Relaxed structures from a DFT study of the Σ77 (645)[11-2] symmetric tilt grain boundary in diamond-cubic Si

They can include metastable forms and reference structures, such as a clean host or a free molecule. Learned potentials proposed many of the starting structures, and made any amorphous part.

The cleaved cell (Si202), relaxed in r2SCAN:
202
Lattice="6.6678 0 0 2.2226 19.5033 0 0 0 44.5549" pbc="T T F"
Si 2.315 7.599 6.851
Si 2.909 13.653 6.939
Si 1.772 9.935 7.076
Si 6.458 11.28 7.236
Si 6.216 15.591 7.209
Si 3.811 11.505 7.39
Si 2.881 17.638 7.489
Si 7.327 13.522 7.652
Si 3.997 0.068 7.779
Si 3.966 15.566 7.871
Si 0.675 2.103 8.055
Si 7.303 17.498 8.142
Si 4.024 3.997 8.34
Si 1.749 0.019 8.434
Si 0.778 6.207 8.467
Si 5.102 1.934 8.721
Si 3.756 7.826 8.857
Si 1.763 4.025 8.958
Si 5.13 5.892 9.192
Si 7.257 9.856 9.348
Si 3.897 11.58 9.732
Si 1.68 7.779 9.946
Si 4.978 9.536 10.017
Si 7.28 13.513 10.02
Si 3.92 15.37 10.236
Si 1.703 11.526 10.546
Si 7.253 17.293 10.513
Si 5.046 13.376 10.74
Si 3.932 19.191 10.789
Si 8.378 15.305 11.048
Si 5.067 1.608 11.079
Si 1.736 3.549 11.311
Si 5.028 17.166 11.292
Si 5.106 5.453 11.579
Si 8.375 19.07 11.571
Si 2.831 1.496 11.824
Si 6.188 3.413 12.112
Si 1.703 7.322 12.209
Si 2.887 5.294 12.418
Si 5.038 9.166 12.357
Si 1.73 11.115 12.827
Si 6.137 7.156 12.851
Si 5.046 13.008 13.064
Si 2.84 9.089 13.232
Si 6.143 10.958 13.438
Si 8.367 14.917 13.38
Si 5.015 16.794 13.636
Si 2.835 12.919 13.864
Si 8.37 18.668 13.911
Si 2.842 1.093 14.173
Si 6.14 14.797 14.155
Si 6.204 3.01 14.459
Si 2.812 16.661 14.497
Si 2.882 4.903 14.749
Si 6.149 18.552 14.711
Si 0.614 0.949 14.933
Si 3.985 2.871 15.234
Si 6.138 6.794 15.158
Si 0.663 4.798 15.531
Si 2.816 8.72 15.539
Si 6.152 10.593 15.738
Si 3.917 6.677 15.911
Si 2.837 12.554 16.183
Si 7.228 8.568 16.261
Si 3.958 10.528 16.525
Si 6.135 14.425 16.496
Si 7.241 12.385 16.801
Si 2.807 16.257 16.87
Si 6.148 18.144 17.066
Si 0.614 0.533 17.258
Si 3.959 14.256 17.402
Si 3.997 2.495 17.558
Si 7.25 16.13 17.704
Si 0.675 4.434 17.852
Si 3.941 18.027 17.915
Si 5.067 0.434 18.059
Si 1.739 2.352 18.199
Si 3.886 6.333 18.223
Si 5.117 4.347 18.551
Si 7.184 8.205 18.6
Si 3.951 10.159 18.803
Si 1.666 6.224 19.079
Si 7.228 12.005 19.084
Si 4.924 8.116 19.357
Si 1.716 10.02 19.462
Si 3.982 13.833 19.799
Si 5.119 11.759 20.125
Si 7.242 15.702 20.122
Si 3.958 17.643 20.298
Si 5.105 0.027 20.379
Si 1.701 13.601 20.368
Si 1.822 2.002 20.466
Si 5.322 3.922 20.813
Si 5.02 15.612 21.046
Si 8.393 17.538 21.114
Si 2.882 0.018 21.172
Si 6.29 1.86 21.233
Si 3.067 3.821 21.261
Si 2.396 6.126 21.342
Si 3.872 8.023 21.502
Si 2.227 9.842 21.706
Si 1.463 12.226 22.28
Si 5.922 11.257 22.367
Si 5.973 5.211 22.718
Si 7.05 9.216 22.951
Si 5.437 7.468 23.122
Si 6.093 1.731 23.539
Si 2.75 3.524 23.499
Si 1.492 5.46 23.472
Si 8.314 17.411 23.545
Si 4.993 19.346 23.533
Si 4.948 15.489 23.62
Si 4.95 3.684 24.137
Si 1.616 1.717 24.306
Si 1.613 13.414 24.313
Si 7.197 19.357 24.323
Si 3.861 17.474 24.373
Si 4.971 11.675 24.523
Si 7.167 15.539 24.508
Si 3.868 13.719 24.892
Si 1.403 9.726 25.068
Si 4.911 7.831 25.396
Si 3.755 9.885 25.593
Si 7.094 11.796 25.565
Si 1.525 6.042 25.782
Si 7.076 8.019 26.316
Si 4.962 4.117 26.361
Si 3.762 6.128 26.547
Si 4.958 0.252 26.64
Si 1.625 2.183 26.563
Si 3.828 17.856 26.756
Si 7.146 15.944 26.926
Si 0.531 4.239 26.998
Si 3.863 2.26 27.264
Si 3.834 14.074 27.281
Si 0.493 0.355 27.453
Si 6.035 17.95 27.581
Si 7.117 12.171 27.845
Si 2.688 16.073 27.785
Si 3.805 10.278 27.979
Si 6.03 14.229 28.124
Si 2.712 12.307 28.455
Si 7.129 8.381 28.604
Si 3.779 6.51 28.862
Si 5.994 10.399 28.93
Si 2.726 8.577 29.232
Si 7.16 4.584 29.331
Si 3.849 2.646 29.566
Si 5.989 6.616 29.67
Si 0.469 0.757 29.772
Si 6.017 18.359 29.921
Si 2.747 4.691 29.982
Si 2.682 16.446 30.141
Si 6.041 2.771 30.422
Si 6.03 14.6 30.449
Si 2.683 0.868 30.547
Si 8.234 18.449 30.706
Si 2.708 12.663 30.799
Si 4.894 16.595 30.957
Si 8.25 14.677 31.237
Si 6.035 10.779 31.264
Si 4.928 12.822 31.527
Si 2.759 8.976 31.555
Si 5.955 6.994 31.989
Si 1.602 10.959 32.058
Si 2.744 5.031 32.302
Si 1.607 7.08 32.341
Si 4.93 9.086 32.508
Si 5.995 3.11 32.825
Si 2.637 1.273 32.878
Si 8.202 18.801 33.016
Si 4.931 5.223 33.2
Si 4.89 16.999 33.269
Si 1.596 3.33 33.496
Si 8.269 15.018 33.569
Si 4.798 1.185 33.798
Si 4.938 13.224 33.804
Si 3.718 18.96 33.846
Si 7.128 17.002 34.007
Si 3.822 15.222 34.296
Si 1.678 11.328 34.453
Si 1.641 7.496 34.588
Si 7.114 13.327 34.719
Si 4.912 9.595 34.893
Si 3.881 11.749 35.277
Si 7.249 9.442 35.415
Si 4.96 5.732 35.542
Si 3.705 7.742 35.725
Si 1.816 3.787 35.84
Si 7.304 5.886 36
Si 4.137 0.235 36.068
Si 1.743 0.069 36.171
Si 7.309 17.562 36.278
Si 5.225 2.209 36.447
Si 4.034 15.381 36.64
Si 2.96 17.495 36.653
Si 3.938 4.072 36.838
Si 6.196 14.003 36.777
Si 1.631 7.89 36.987
Si 0.766 2.051 37.074
Si 4.109 13.023 37.398
Si 6.088 16.08 37.704

The cleaved cell (Si202, net moment 2 μB), relaxed in r2SCAN:
202
Lattice="6.6678 0 0 2.2226 19.5033 0 0 0 44.5549" pbc="T T F"
Si 7.193 14.207 6.353
Si 0.965 7.589 7.346
Si 3.332 7.916 7.309
Si 6.195 12.182 7.333
Si 2.87 10.117 7.412
Si 2.589 14.031 7.644
Si 7.281 10.036 7.669
Si 2.821 17.881 7.725
Si 3.92 12.12 7.939
Si 6.146 15.721 7.951
Si 3.917 0.104 8.519
Si 3.818 15.874 8.479
Si 0.619 2.097 8.756
Si 7.207 13.753 8.763
Si 7.376 17.608 8.767
Si 1.65 0.009 9.102
Si 3.965 4.023 9.055
Si 7.258 6.11 9.242
Si 5.047 1.965 9.416
Si 1.699 3.998 9.632
Si 3.89 7.838 9.62
Si 7.28 9.766 10.037
Si 5.061 5.843 10.051
Si 3.933 11.673 10.302
Si 1.713 7.737 10.517
Si 5.018 9.613 10.704
Si 3.895 15.449 10.854
Si 7.245 13.506 11.037
Si 7.22 17.328 11.147
Si 1.742 11.493 11.161
Si 4.957 13.44 11.481
Si 3.892 19.235 11.457
Si 5.031 1.631 11.776
Si 8.39 15.39 11.784
Si 1.696 3.573 12.004
Si 5.003 17.216 11.962
Si 8.344 19.088 12.254
Si 5.06 5.448 12.384
Si 2.794 1.521 12.514
Si 6.162 3.413 12.842
Si 1.702 7.344 12.815
Si 5.016 9.24 13.043
Si 2.834 5.307 13.143
Si 6.131 7.219 13.513
Si 1.723 11.136 13.475
Si 4.996 13.053 13.794
Si 2.815 9.107 13.894
Si 6.133 11.013 14.121
Si 8.353 14.971 14.108
Si 4.985 16.838 14.313
Si 2.787 12.947 14.565
Si 8.337 18.699 14.598
Si 2.811 1.127 14.865
Si 6.112 14.849 14.852
Si 6.177 3.028 15.178
Si 2.796 16.711 15.214
Si 6.119 18.587 15.403
Si 2.84 4.928 15.465
Si 0.587 0.969 15.636
Si 6.129 6.844 15.828
Si 3.953 2.898 15.937
Si 0.626 4.833 16.234
Si 2.79 8.745 16.209
Si 6.137 10.637 16.423
Si 3.903 6.711 16.586
Si 7.207 8.608 16.949
Si 2.8 12.579 16.883
Si 3.935 10.556 17.199
Si 6.107 14.465 17.193
Si 7.208 12.424 17.506
Si 2.781 16.293 17.579
Si 6.116 18.177 17.76
Si 0.585 0.558 17.958
Si 3.929 14.286 18.095
Si 3.965 2.527 18.259
Si 7.221 16.167 18.404
Si 0.64 4.47 18.551
Si 3.915 18.059 18.624
Si 5.036 0.466 18.755
Si 1.706 2.385 18.894
Si 3.867 6.372 18.903
Si 5.085 4.382 19.248
Si 7.159 8.244 19.288
Si 3.925 10.19 19.484
Si 1.644 6.263 19.758
Si 7.196 12.039 19.787
Si 4.9 8.151 20.047
Si 1.692 10.057 20.152
Si 3.952 13.862 20.495
Si 5.087 11.787 20.825
Si 7.212 15.736 20.821
Si 3.929 17.672 21.003
Si 5.075 0.06 21.073
Si 1.671 13.635 21.068
Si 1.789 2.034 21.161
Si 5.29 3.962 21.509
Si 4.991 15.639 21.745
Si 8.362 17.571 21.815
Si 2.853 0.051 21.866
Si 6.254 1.897 21.926
Si 3.035 3.857 21.948
Si 2.371 6.165 22.02
Si 3.848 8.06 22.194
Si 2.199 9.876 22.398
Si 1.431 12.259 22.979
Si 5.888 11.289 23.075
Si 5.939 5.255 23.414
Si 7.025 9.251 23.651
Si 5.403 7.512 23.826
Si 1.465 5.508 24.147
Si 6.053 1.768 24.232
Si 2.711 3.563 24.184
Si 8.284 17.442 24.246
Si 4.963 19.374 24.223
Si 4.922 15.512 24.318
Si 4.91 3.726 24.825
Si 1.581 1.747 24.979
Si 1.587 13.445 25.012
Si 7.165 19.389 25.021
Si 3.835 17.498 25.062
Si 4.942 11.705 25.242
Si 7.14 15.565 25.21
Si 3.839 13.748 25.6
Si 1.377 9.765 25.77
Si 4.884 7.877 26.106
Si 3.718 9.924 26.33
Si 7.071 11.833 26.271
Si 1.516 6.099 26.448
Si 4.933 4.164 27.048
Si 7.051 8.059 27.015
Si 1.595 2.213 27.229
Si 4.929 0.28 27.34
Si 3.74 6.179 27.265
Si 3.808 17.874 27.441
Si 0.52 4.286 27.62
Si 7.121 15.961 27.632
Si 3.827 2.3 27.934
Si 3.802 14.099 27.993
Si 0.478 0.371 28.121
Si 6.014 17.965 28.276
Si 2.665 16.102 28.487
Si 7.089 12.201 28.553
Si 3.749 10.309 28.735
Si 5.996 14.249 28.836
Si 2.674 12.357 29.199
Si 7.1 8.418 29.305
Si 3.766 6.564 29.592
Si 5.955 10.434 29.626
Si 7.168 4.643 29.927
Si 2.666 8.607 30.011
Si 3.814 2.69 30.229
Si 0.47 0.763 30.432
Si 5.995 6.645 30.376
Si 6.009 18.36 30.618
Si 2.717 4.745 30.68
Si 2.668 16.478 30.845
Si 6.056 2.814 30.924
Si 2.693 0.873 31.204
Si 5.995 14.609 31.167
Si 8.225 18.473 31.406
Si 2.656 12.725 31.559
Si 4.88 16.6 31.674
Si 5.978 10.812 31.951
Si 8.198 14.762 31.977
Si 4.884 12.845 32.284
Si 2.654 8.98 32.36
Si 5.997 7.032 32.697
Si 1.52 11.024 32.782
Si 2.701 5.108 33.001
Si 4.883 9.074 33.117
Si 6.045 3.213 33.244
Si 1.572 7.148 33.421
Si 2.687 1.233 33.529
Si 8.224 18.882 33.714
Si 4.925 5.227 33.763
Si 1.601 3.276 34.015
Si 4.856 16.943 34.009
Si 4.936 1.396 34.224
Si 8.113 15.182 34.313
Si 3.755 18.939 34.532
Si 4.852 13.173 34.596
Si 7.03 17.258 34.901
Si 3.673 15.137 35.019
Si 1.476 11.463 35.169
Si 4.891 9.394 35.473
Si 6.957 13.565 35.568
Si 3.755 11.448 35.721
Si 1.6 7.484 35.774
Si 4.977 5.466 36.127
Si 7.137 9.546 36.106
Si 1.675 3.545 36.37
Si 3.843 7.528 36.44
Si 5.088 1.5 36.588
Si 7.229 5.603 36.745
Si 3.929 19.045 36.884
Si 3.924 3.548 37.03
Si 6.291 18.88 37
Si 4.397 15.764 37.102
Si 0.656 1.639 37.287
Si 7.509 16.948 37.363
Si 6.436 14.839 37.603
Si 3.035 17.301 38.202
